Relaxed surfaces of La2Pt2O7 (Fd-3m)

Miller indices refer to the conventional cell with roughly a = 10.6 Å. A slab's termination, or an adsorbate's site, needn't be the most stable one. Unless it was free, the lattice is the bulk crystal's, which may come from another functional.

A (111) slab (8 La, 28 O and 8 Pt atoms), relaxed in r2SCAN with the first 18 atoms held:
44
Lattice="7.4531 0 0 -3.7266 6.4546 0 0 0 26.2896" pbc="T T F"
O 4.053 0.189 11.396
O 7.126 0.189 11.396
O 5.59 2.85 11.396
Pt 0 2.152 11.89
Pt 3.727 2.152 11.89
La -1.863 5.379 11.89
Pt 1.863 5.379 11.89
O 1.863 1.453 12.384
O 0.327 4.114 12.384
O 3.4 4.114 12.384
O -0.327 1.963 13.905
O 4.053 1.963 13.905
O 1.863 5.756 13.905
O -1.863 5.379 14.172
La 1.863 1.076 14.933
Pt 5.59 1.076 14.933
La 0 4.303 14.933
La 3.727 4.303 14.933
O 5.59 1.076 7.995
O 1.863 1.474 8.026
O 0.344 4.104 8.026
O 3.382 4.104 8.026
La 3.745 0.01 8.747
La 7.435 0.01 8.747
La 5.59 3.206 8.747
Pt 1.863 3.227 8.978
O -1.863 5.379 9.601
O 0.308 2.329 9.944
O 3.418 2.329 9.944
O 1.863 5.023 9.944
O 4.043 0.183 15.881
O 7.137 0.183 15.881
O 5.59 2.862 15.881
O 1.863 3.227 15.901
O 1.863 0.747 17.49
O -0.285 4.467 17.49
O 4.011 4.467 17.49
Pt 3.785 0.034 17.894
Pt 7.395 0.034 17.894
Pt 5.59 3.16 17.894
La 1.863 3.227 18.162
O -0.351 1.949 18.397
O 4.077 1.949 18.397
O 1.863 5.784 18.397

A (211) slab (20 La, 70 O and 20 Pt atoms), relaxed in r2SCAN:
110
Lattice="7.4531 0 0 0 18.2564 0 0 0 26.3977" pbc="T T F"
O 3.452 5.859 7.362
O 0.536 6.226 7.783
La 6.5 0.655 8.259
O 0.322 2.388 8.32
O 6.097 8.1 8.281
O 4.295 1.93 8.399
Pt 2.066 5.336 8.507
La 5.483 5.693 8.453
O 1.767 13.129 8.713
O 0.945 17.449 8.749
Pt 0.444 7.901 8.827
La 1.775 15.385 8.778
O 5.523 13.315 9.061
O 5.757 3.612 9.749
O 3.501 4.684 9.661
O 0.363 9.704 9.736
Pt 5.552 15.19 9.686
O 3.348 9.902 9.82
O 5.574 17.1 9.803
O 0.756 4.819 9.911
La 3.607 12.271 9.926
La 7.442 12.284 9.922
Pt 3.952 2.784 10.09
O 3.662 15.004 10.143
Pt 0.111 2.971 10.182
O 7.414 14.888 10.191
O 1.773 7.528 10.3
O 7.049 1.021 10.536
O 5.472 6.688 10.643
O 1.996 2.379 10.694
La 5.437 9.113 10.69
O 4.041 0.941 10.78
La 1.814 18.187 10.946
O 5.565 11.379 11.005
Pt 1.865 9.345 11.056
O 1.786 11.273 11.446
Pt 5.571 18.183 11.423
O 1.835 15.796 11.653
La 3.674 6.032 11.919
La 7.425 6.134 11.916
O 4.047 3.547 11.991
O 7.219 3.578 12.061
O 0.25 8.737 12.189
O 3.415 8.722 12.203
Pt 3.661 15.22 12.243
O 7.157 17.199 12.18
O 0.3 13.202 12.307
O 3.327 13.208 12.285
Pt 0.013 15.213 12.26
O 4.04 17.189 12.25
O 5.558 14.703 12.901
O 5.596 1.001 13.1
O 1.811 5.412 13.14
La 1.905 3.043 13.199
Pt 5.616 3.043 13.199
Pt 1.812 12.171 13.199
La 5.543 12.171 13.199
O 1.811 0.674 13.257
O 5.596 5.084 13.297
O 5.558 9.639 13.497
O 4.04 7.153 14.148
Pt 0.013 9.129 14.138
O 0.3 11.14 14.091
O 3.327 11.134 14.113
O 7.157 7.143 14.217
Pt 3.661 9.122 14.154
O 0.25 15.605 14.208
O 3.415 15.62 14.195
O 7.219 2.507 14.336
O 4.047 2.538 14.406
La 3.674 0.054 14.479
La 7.425 18.208 14.481
O 1.835 8.546 14.745
Pt 5.571 6.159 14.975
O 1.786 13.069 14.952
Pt 1.865 14.997 15.341
O 5.565 12.963 15.393
La 1.814 6.155 15.452
O 4.041 5.144 15.617
O 1.996 3.706 15.704
La 5.437 15.229 15.708
O 5.472 17.654 15.754
O 7.049 5.064 15.862
O 1.773 16.814 16.097
Pt 0.111 3.114 16.215
O 7.414 9.454 16.207
Pt 3.952 3.302 16.308
O 3.662 9.338 16.255
O 0.756 1.266 16.487
La 3.607 12.071 16.472
La 7.442 12.058 16.476
O 5.757 2.473 16.648
O 5.574 7.242 16.595
O 3.348 14.44 16.577
O 3.501 1.402 16.737
Pt 5.552 9.152 16.712
O 0.363 14.638 16.661
O 5.523 11.027 17.337
O 0.945 6.893 17.649
La 1.775 8.957 17.62
Pt 0.444 16.441 17.571
O 1.767 11.213 17.685
La 5.483 0.393 17.945
Pt 2.066 0.75 17.891
O 4.295 4.156 17.998
O 0.322 3.697 18.078
La 6.5 5.431 18.139
O 6.097 16.242 18.116
O 0.536 18.116 18.614
O 3.452 0.226 19.035

A (331) slab (20 La, 70 O and 20 Pt atoms), relaxed in r2SCAN with the first 44 atoms held:
110
Lattice="7.4531 0 0 3.7266 16.2438 0 0 0 28.5471" pbc="T T F"
La 0 0 12.067
La 3.727 0 12.067
O 3.4 6.765 12.052
O 7.78 6.765 12.052
Pt 1.863 8.122 12.067
La 5.59 8.122 12.067
O 3.4 9.479 12.083
O 7.78 9.479 12.083
O 9.316 14.961 12.37
O 5.59 14.512 12.476
O 4.053 4.2 12.656
O 7.126 4.2 12.656
O 9.316 11.947 13.08
La 1.863 2.992 13.276
Pt 5.59 2.992 13.276
Pt 3.727 11.114 13.276
Pt 7.453 11.114 13.276
O 5.59 10.281 13.473
O 4.053 1.785 13.897
O 7.126 1.785 13.897
O 1.863 7.717 14.077
O 5.59 7.267 14.183
La 3.727 5.985 14.486
La 7.453 5.985 14.486
O 4.053 12.749 14.47
O 7.126 12.749 14.47
Pt 5.59 14.106 14.486
La 9.316 14.106 14.486
O 4.053 15.464 14.501
O 7.126 15.464 14.501
O 1.863 4.702 14.788
O 5.59 4.252 14.894
O 3.4 10.184 15.074
O 7.78 10.184 15.074
O 1.863 1.688 15.498
Pt 3.727 0.855 15.695
Pt 7.453 0.855 15.695
La 5.59 8.977 15.695
Pt 9.316 8.977 15.695
O 5.59 0.022 15.891
O 3.4 7.769 16.315
O 7.78 7.769 16.315
O 5.59 13.701 16.495
O 9.316 13.251 16.601
O 3.451 8.382 8.041
O 7.728 8.382 8.041
La 5.59 7.11 8.458
Pt 1.863 7.323 8.734
O 3.352 6.075 9.139
O 7.827 6.075 9.139
O 9.316 11.552 9.237
O 5.59 11.863 9.394
La 3.746 10.319 9.509
La 7.434 10.319 9.509
La 1.863 2.264 9.582
O 4.108 3.583 9.69
O 7.072 3.583 9.69
O 4.02 1.051 9.81
O 7.159 1.051 9.81
Pt 5.59 2.284 9.92
O 5.59 8.827 9.864
O 9.316 8.633 10.162
O 4.069 14.276 10.391
O 7.111 14.276 10.391
O 5.59 5.966 10.648
La 9.316 13.265 10.711
Pt 3.723 5.141 10.853
Pt 7.457 5.141 10.853
O 1.863 4.297 11.016
Pt 5.59 13.172 10.953
O 4.056 11.955 11.52
O 7.124 11.955 11.52
O 1.863 1.383 11.631
O 5.59 1.707 11.779
O 4.039 2.486 16.868
O 7.14 2.486 16.868
Pt 5.59 3.806 16.909
O 4.054 5.209 16.896
O 7.126 5.209 16.896
La 3.717 11.923 16.85
La 7.463 11.923 16.85
La 1.863 3.921 17.079
O 9.316 10.276 17.21
O 5.59 10.545 17.494
O 4.032 16.166 17.459
O 7.148 16.166 17.459
O 5.59 7.659 17.933
Pt 3.667 6.883 18.077
Pt 7.513 6.883 18.077
Pt 5.59 15.02 18.09
O 1.863 6.102 18.278
La 9.317 14.963 18.283
O 4.071 13.862 18.748
O 7.109 13.862 18.747
O 5.59 3.318 18.846
O 1.863 3.008 19.148
La 3.732 1.693 19.261
La 7.448 1.693 19.261
O 3.407 8.27 19.419
O 7.773 8.27 19.419
O 9.316 12.761 19.516
O 1.863 0.088 19.575
La 5.59 9.482 19.625
O 5.59 0.435 19.76
Pt 3.729 12.268 19.915
Pt 7.451 12.268 19.915
Pt 9.317 9.415 19.97
O 5.59 11.78 20.351
O 3.346 10.501 20.633
O 7.834 10.501 20.633

A (110) slab (12 La, 42 O and 12 Pt atoms), relaxed in r2SCAN with the first 32 atoms held:
66
Lattice="7.4531 0 0 0 10.5403 0 0 0 26.8197" pbc="T T F"
La 0 0 11.547
La 3.727 0 11.547
O 1.863 1.318 11.547
O 5.59 1.78 11.547
O 1.863 4.415 11.547
Pt 0 5.27 11.547
Pt 3.727 5.27 11.547
O 5.59 6.126 11.547
O 1.863 8.761 11.547
O 5.59 9.223 11.547
O 4.053 3.953 13.083
O 7.126 3.953 13.083
O 0.327 6.588 13.083
O 3.4 6.588 13.083
La 1.863 2.635 13.41
Pt 5.59 2.635 13.41
Pt 1.863 7.905 13.41
La 5.59 7.905 13.41
O 4.053 1.318 13.737
O 7.126 1.318 13.737
O 0.327 9.223 13.737
O 3.4 9.223 13.737
Pt 0 0 15.273
Pt 3.727 0 15.273
O 1.863 0.856 15.273
O 5.59 3.491 15.273
O 1.863 3.953 15.273
La 0 5.27 15.273
La 3.727 5.27 15.273
O 5.59 6.588 15.273
O 1.863 7.05 15.273
O 5.59 9.685 15.273
O 1.863 3.923 7.73
O 5.59 6.617 7.73
O 5.59 3.624 8.006
La 0 5.27 7.954
La 3.727 5.27 7.954
O 1.863 6.916 8.006
La 1.863 2.463 9.441
La 5.59 8.077 9.441
O 4.095 1.474 9.455
O 7.085 1.474 9.455
O 0.368 9.066 9.455
O 3.359 9.066 9.455
Pt 5.59 2.71 9.757
Pt 1.863 7.83 9.757
O 4.022 3.989 10.062
O 7.158 3.989 10.062
O 0.295 6.551 10.062
O 3.431 6.551 10.062
O 4.003 1.356 16.672
O 7.176 1.356 16.672
O 0.277 9.184 16.672
O 3.45 9.184 16.672
Pt 5.59 2.506 17.122
Pt 1.863 8.034 17.122
La 1.863 2.358 17.274
La 5.59 8.182 17.274
O 4.103 3.353 18.103
O 7.076 3.353 18.103
O 0.377 7.187 18.103
O 3.35 7.187 18.103
O 1.863 4.597 18.293
Pt 0 5.27 18.277
Pt 3.727 5.27 18.277
O 5.59 5.944 18.293
